Relaxed point defects in Zn3Be4O7 (P63)

Each is one defect in a periodic cell, named by the atoms that it adds and removes. Nearby atoms may have rearranged, and its site needn't be the most stable one. Unless it was free, the lattice is the bulk crystal's, which may come from another functional.

F in place of one O atom (Be24FO41Zn18, charge +1), loosely relaxed in r2SCAN:
84
Lattice="7.7298 0 -4.7145 -3.8649 6.6942 -4.7145 3.8649 6.6942 4.7145" pbc="T T T"
Be 4.31 5.205 -7.08
Be 2.355 7.027 -7.075
Be 4.933 7.818 -7.075
O 4.296 5.266 -5.386
O 2.416 7.035 -5.385
O 4.894 7.78 -5.384
O 6.902 3.096 -5.094
O 1.611 4.434 -5.12
O -0.78 5.873 -5.118
O 6.96 5.859 -5.1
O 3.038 9.779 -5.149
O 5.469 11.133 -5.147
Be 7.291 1.485 -4.726
Zn 5 3.593 -4.726
Be 2.797 5.56 -4.723
Be -2.35 6.336 -4.721
Be 5.373 6.332 -4.728
Zn 0.606 7.24 -4.712
Be 3.424 8.175 -4.722
Zn 5.963 9.243 -4.692
Be 3.863 11.156 -4.665
Be 6.668 12.265 -4.72
Be 0 4.462 -4.64
F 7.727 4.462 -3.061
O 3.859 11.159 -3.074
O 7.306 1.431 -3.028
O 0 4.46 -3.039
O 2.844 5.609 -3.024
O 5.32 6.345 -3.028
O -2.413 6.353 -3.023
O 3.43 8.13 -3.032
O 6.704 12.293 -3.031
O 4.653 0.822 -2.758
O 2.253 2.263 -2.764
O 4.694 3.619 -2.779
O 0.779 7.516 -2.762
O 8.514 7.511 -2.779
O 6.118 8.948 -2.76
O -1.62 8.955 -2.779
O 0.823 10.311 -2.762
O 8.564 10.306 -2.758
Zn -1.158 3.093 -2.35
Zn 1.766 4.143 -2.358
Be 4.304 5.209 -2.363
Zn -0.604 6.149 -2.361
Be 2.351 7.055 -2.369
Be 4.91 7.837 -2.364
Be 3.847 2.223 -2.292
Zn 6.456 2.983 -2.313
Zn 9.642 4.107 -2.314
Zn 7.087 6.298 -2.308
Be 0.012 8.915 -2.29
Be 7.733 8.944 -2.289
Zn 2.708 9.802 -2.345
Zn 5.609 10.836 -2.346
Zn 3.264 12.834 -2.343
O 1.022 1.086 -0.674
O 3.88 2.238 -0.701
O 4.289 5.262 -0.671
O 2.408 7.037 -0.673
O 10.141 7.041 -0.67
O 4.884 7.78 -0.673
O -0.012 8.938 -0.699
O 7.728 8.905 -0.697
O 0.429 11.962 -0.672
O 1.593 4.429 -0.385
O 6.947 5.865 -0.431
O 3.034 9.776 -0.406
Zn 2.12 2.535 -0.016
Zn 5.02 3.603 0.021
Be -0.001 4.462 -0.048
Be 2.795 5.572 -0.015
Be 5.366 6.337 -0.008
Zn 8.34 7.234 0.029
Zn 0.605 7.261 -0.011
Be 3.416 8.186 -0.008
Zn 5.966 9.247 0.003
Zn 1.161 10.292 0.01
O 2.836 5.612 1.683
O 5.323 6.354 1.681
O 3.434 8.122 1.691
Be 4.933 7.827 2.346
Be 4.331 5.219 2.352
Be 2.357 7.058 2.353

F in place of one O atom (Be24FO41Zn18, charge -1), loosely relaxed in r2SCAN:
84
Lattice="7.7298 0 -4.7145 -3.8649 6.6942 -4.7145 3.8649 6.6942 4.7145" pbc="T T T"
O 2.846 5.658 -7.698
Be 4.303 5.229 -7.069
Be 2.349 7.115 -7.056
Be 4.916 7.869 -7.063
O 4.311 5.261 -5.378
O 2.413 7.05 -5.358
O 4.896 7.76 -5.352
O 6.803 3.033 -5.342
O 1.618 4.443 -5.114
O 6.979 5.778 -5.126
O -0.794 5.895 -5.116
O 3.035 9.762 -5.007
O 5.507 11.112 -4.971
Be 7.253 1.517 -4.736
Zn 5.04 3.583 -4.7
Be -0.01 4.483 -4.667
Be 2.821 5.583 -4.729
Be 5.4 6.31 -4.695
Be -2.365 6.364 -4.716
Zn 0.598 7.259 -4.712
Be 3.43 8.175 -4.683
Zn 5.991 9.217 -4.702
Be 6.668 12.278 -4.661
Be 3.855 11.17 -4.555
F 8.178 3.621 -3.683
O -0.012 4.478 -3.075
O 2.882 5.625 -3.054
O 7.252 1.49 -2.99
O 5.376 6.345 -3.009
O -2.423 6.38 -3.019
O 3.458 8.107 -2.991
O 3.863 11.156 -2.961
O 2.261 2.219 -2.787
O 4.7 3.61 -2.767
O 0.792 7.516 -2.768
O 8.495 10.327 -2.801
O 4.639 0.827 -2.74
O 8.498 7.509 -2.731
O -1.594 8.974 -2.69
O 6.107 8.954 -2.743
O 0.828 10.303 -2.729
Zn 1.807 4.113 -2.517
Be 4.347 5.209 -2.369
Zn -0.607 6.171 -2.369
Be 2.363 7.046 -2.362
Zn 5.652 10.847 -2.359
Zn 3.24 12.861 -2.359
Be 3.88 2.23 -2.285
Zn 6.681 3.344 -2.275
Zn 7.197 5.808 -2.286
Be 4.97 7.8 -2.349
Be -0.022 8.923 -2.26
Be 7.706 8.902 -2.287
Zn 2.707 9.774 -2.345
Zn 9.268 4.331 -2.217
O 3.854 2.251 -0.687
O 4.316 5.273 -0.664
O 2.405 7.047 -0.673
O 10.137 7.022 -0.656
O 4.883 7.776 -0.654
O 0.024 8.866 -0.665
O 7.725 8.943 -0.696
O 0.412 11.974 -0.651
O 1.015 1.12 -0.648
O 1.683 4.489 -0.641
O 3.022 9.777 -0.393
Be 0.057 4.348 -0.289
O 6.936 5.915 -0.227
Be 2.798 5.558 -0.071
Zn 5.018 3.601 0.029
Be 5.373 6.345 0.039
Zn 8.327 7.265 0.007
Be 3.415 8.166 -0.012
Zn 5.968 9.237 -0.015
Zn 1.121 10.29 -0.03
Zn 2.118 2.602 0.071
Zn 0.591 7.177 0.074
O 2.801 5.573 1.671
O 5.269 6.343 1.738
O 3.425 8.097 1.669
Zn 2.633 9.778 2.193
Be 2.326 7.041 2.347
Be 4.27 5.193 2.362
Be 4.913 7.826 2.368
